Relaxed crystal structures

Li2WO4 (R-3), relaxed in HSE06:
{"group": "R-3", "cell": {"a": 14.407, "c": 9.598}, "sites": [["Li", "18f", 0.0217, 0.2137, 0.0851], ["Li", "18f", 0.0176, 0.2106, 0.4136], ["W", "18f", 0.2136, 0.1958, 0.2505], ["O", "18f", 0.0976, 0.2086, 0.2493], ["O", "18f", 0.327, 0.3261, 0.252], ["O", "18f", 0.2118, 0.1263, 0.4038], ["O", "18f", 0.2141, 0.1262, 0.0978]]}

Al2W3O12 (Pbcn), relaxed in HSE06:
{"group": "Pbcn", "cell": {"a": 12.707, "b": 9.087, "c": 9.172}, "sites": [["Al", "8d", 0.3816, 0.2498, 0.4672], ["W", "4c", 0, 0.4739, 0.25], ["W", "8d", 0.3555, 0.3933, 0.1157], ["O", "8d", 0.1393, 0.0852, 0.0878], ["O", "8d", 0.068, 0.3625, 0.1245], ["O", "8d", 0.2548, 0.315, 0.008], ["O", "8d", 0.4083, 0.0868, 0.3417], ["O", "8d", 0.4771, 0.3153, 0.0664], ["O", "8d", 0.3351, 0.3586, 0.3031]]}

NaLiWO4 (R-3), relaxed in HSE06:
{"group": "R-3", "cell": {"a": 15.035, "c": 10.242}, "sites": [["Li", "18f", 0.0176, 0.208, 0.0811], ["Na", "18f", 0.0255, 0.2138, 0.4117], ["W", "18f", 0.214, 0.1974, 0.2315], ["O", "18f", 0.1138, 0.2271, 0.2219], ["O", "18f", 0.332, 0.3145, 0.2391], ["O", "18f", 0.1966, 0.1271, 0.3768], ["O", "18f", 0.209, 0.1251, 0.0914]]}

Na3LiW2O8 (R-3m), relaxed in HSE06:
{"group": "R-3m", "cell": {"a": 6.317, "c": 15.839}, "sites": [["Li", "3a", 0, 0, 0], ["Na", "9d", 0.5, 0, 0.5], ["W", "6c", 0, 0, 0.3726], ["O", "6c", 0, 0, 0.2609], ["O", "18h", 0.1796, 0.3592, 0.0759]]}

CsLiWO4 (F-43m), relaxed in HSE06:
{"group": "F-43m", "cell": {"a": 8.471}, "sites": [["W", "4a", 0, 0, 0], ["Cs", "4b", 0.5, 0.5, 0.5], ["Li", "4c", 0.25, 0.25, 0.25], ["O", "16e", 0.1205, 0.1205, 0.1205]]}

Li2WO4 (I-42d), relaxed in HSE06:
{"group": "I-42d", "cell": {"a": 7.174, "c": 6.915}, "sites": [["Li", "8d", 0.1259, 0.25, 0.125], ["W", "4b", 0, 0, 0.5], ["O", "16e", 0.2978, 0.4711, 0.1445]]}

Li2WO4 (P21/c), relaxed in HSE06:
{"group": "P2_1/a", "cell": {"a": 8.604, "b": 5.423, "c": 8.697, "beta": 107.53}, "sites": [["Li", "4e", 0.2316, 0.5906, 0.3847], ["Li", "4e", 0.4664, 0.5959, 0.1314], ["W", "4e", 0.3388, 0.0807, 0.2542], ["O", "4e", 0.5089, 0.9262, 0.2245], ["O", "4e", 0.1657, 1.0276, 0.0865], ["O", "4e", 0.2946, -0.0546, 0.4222], ["O", "4e", 0.3748, 0.4022, 0.2823]]}
